Relaxed surfaces of GeS (Pnma)

Miller indices refer to the conventional cell with roughly a = 10.4 Å, b = 3.6 Å, c = 4.3 Å. A slab's termination, or an adsorbate's site, needn't be the most stable one. Unless it was free, the lattice is the bulk crystal's, which may come from another functional.

A (301) slab (16 Ge and 16 S atoms), relaxed in r2SCAN+rVV10:
32
Lattice="3.6043 0 0 0 16.9704 0 0 0 25.109" pbc="T T F"
S 2.703 12.528 6.946
S 0.901 9.576 7.298
Ge 0.901 13.981 7.636
Ge 0.901 7.304 8.245
Ge 2.703 10.672 8.48
S 2.703 16.214 9.681
S 2.703 7.871 9.769
S 0.901 13.178 9.932
Ge 2.703 3.159 9.982
S 0.901 4.699 10.068
Ge 0.901 0.594 10.535
Ge 0.901 10.093 11.137
Ge 2.703 14.25 11.134
Ge 2.703 6.516 11.785
S 2.703 11.12 12.385
S 2.703 2.715 12.48
S 0.901 7.999 12.629
S 0.901 16.565 12.724
Ge 0.901 4.198 13.324
Ge 2.703 0.622 13.972
Ge 0.901 13.435 13.975
Ge 2.703 10.121 14.574
S 2.703 6.016 15.041
Ge 0.901 7.555 15.127
S 2.703 14.507 15.177
S 0.901 2.844 15.34
S 0.901 11.471 15.428
Ge 0.901 0.043 16.629
Ge 2.703 3.411 16.864
Ge 2.703 13.704 17.473
S 2.703 1.139 17.811
S 0.901 15.158 18.163
